Relaxed structures: Nb(110) on CaTiO3(001) (orthorhombic perovskite structure)

The metal film is strained to fit the substrate, and the learned potential PET-MAD placed it. DFT then relaxed the substrate's upper half and the film's two nearest planes, with the rest of the film rigid.

The substrate's slab alone (16 Ca, 48 O and 16 Ti atoms), relaxed in r2SCAN+rVV10:
80
Lattice="5.4347 0 0 0 15.2156 0 0 0 29.8835" pbc="T T F"
O 4.517 0.058 5.5
O 4.517 3.744 5.5
O 4.517 7.666 5.5
O 4.517 11.352 5.5
O 2.549 5.705 5.979
O 2.549 13.313 5.979
Ca 0.188 5.705 6.199
Ca 0.188 13.313 6.199
Ca 0.227 1.901 6.401
O 2.591 1.901 6.447
Ti 3.031 3.855 6.432
Ti 3.031 7.555 6.432
Ca 0.227 9.509 6.401
O 2.591 9.509 6.447
Ti 3.031 11.463 6.432
Ti 3.031 15.163 6.432
O 1.121 3.99 7.495
O 1.121 7.42 7.495
O 1.121 11.598 7.495
O 1.121 15.028 7.495
O 3.794 4.058 8.058
O 3.794 7.353 8.058
O 3.794 11.666 8.058
O 3.794 14.96 8.058
O 5.297 1.901 8.684
O 5.297 9.509 8.684
Ti 0.14 0.014 9.054
Ca 2.972 1.901 9.133
Ti 0.14 3.789 9.054
Ca 2.568 5.705 9.132
Ti 0.14 7.622 9.054
Ca 2.972 9.509 9.133
Ti 0.14 11.397 9.054
Ca 2.568 13.313 9.132
O 0.127 5.705 9.452
O 0.127 13.313 9.452
O 1.579 0.308 10.22
O 1.579 3.496 10.22
O 1.579 7.916 10.22
O 1.579 11.104 10.22
O 4.305 0.302 10.692
O 4.305 3.501 10.691
O 4.305 7.91 10.692
O 4.305 11.109 10.691
O 2.836 5.705 11.433
O 2.836 13.313 11.433
Ti 2.855 0.012 11.841
Ca 0.255 1.901 11.76
Ti 2.855 3.791 11.841
Ca 5.289 5.705 11.75
Ti 2.855 7.62 11.841
Ca 0.255 9.509 11.76
Ti 2.855 11.399 11.841
Ca 5.289 13.313 11.75
O 2.576 1.902 12.206
O 2.576 9.509 12.206
O 1.071 4.058 12.832
O 1.07 7.354 12.832
O 1.071 11.665 12.832
O 1.07 14.961 12.832
O 3.827 3.993 13.403
O 3.827 7.418 13.403
O 3.827 11.601 13.403
O 3.827 15.026 13.403
O 5.302 1.902 14.44
O 5.302 9.509 14.44
Ca 2.937 1.901 14.491
Ti 0.307 3.856 14.458
Ti 0.307 7.555 14.458
Ca 2.937 9.509 14.491
Ti 0.307 11.464 14.458
Ti 0.307 15.163 14.458
Ca 2.9 5.705 14.703
Ca 2.9 13.313 14.703
O 5.261 5.705 14.914
O 5.261 13.313 14.914
O 1.791 0.06 15.393
O 1.791 3.743 15.393
O 1.791 7.668 15.393
O 1.791 11.351 15.393

The strained film alone (44 Nb atoms), relaxed in r2SCAN+rVV10:
44
Lattice="5.4347 0 0 0 15.2156 0 0 0 29.8835" pbc="T T F"
Nb 3.178 1.2 17.515
Nb 0.214 2.583 17.515
Nb 2.684 3.966 17.515
Nb 5.155 5.35 17.515
Nb 2.19 6.733 17.515
Nb 4.66 8.116 17.515
Nb 1.696 9.499 17.515
Nb 4.167 10.883 17.515
Nb 1.202 12.266 17.515
Nb 3.672 13.649 17.515
Nb 0.708 15.032 17.515
Nb 4.66 0.51 19.787
Nb 1.695 1.893 19.787
Nb 4.166 3.276 19.787
Nb 1.201 4.659 19.787
Nb 3.672 6.043 19.787
Nb 0.707 7.426 19.787
Nb 3.178 8.809 19.787
Nb 0.213 10.192 19.787
Nb 2.684 11.576 19.787
Nb 5.154 12.959 19.787
Nb 2.19 14.342 19.787
Nb 3.178 1.203 22.151
Nb 0.213 2.586 22.151
Nb 2.683 3.969 22.151
Nb 5.154 5.352 22.151
Nb 2.189 6.736 22.151
Nb 4.66 8.119 22.151
Nb 1.695 9.502 22.151
Nb 4.166 10.885 22.151
Nb 1.201 12.268 22.151
Nb 3.672 13.652 22.151
Nb 0.707 15.035 22.151
Nb 4.66 0.511 24.481
Nb 1.695 1.894 24.481
Nb 4.166 3.277 24.481
Nb 1.201 4.661 24.481
Nb 3.672 6.044 24.481
Nb 0.707 7.427 24.481
Nb 3.178 8.81 24.481
Nb 0.213 10.194 24.481
Nb 2.684 11.577 24.481
Nb 5.154 12.96 24.481
Nb 2.189 14.343 24.481
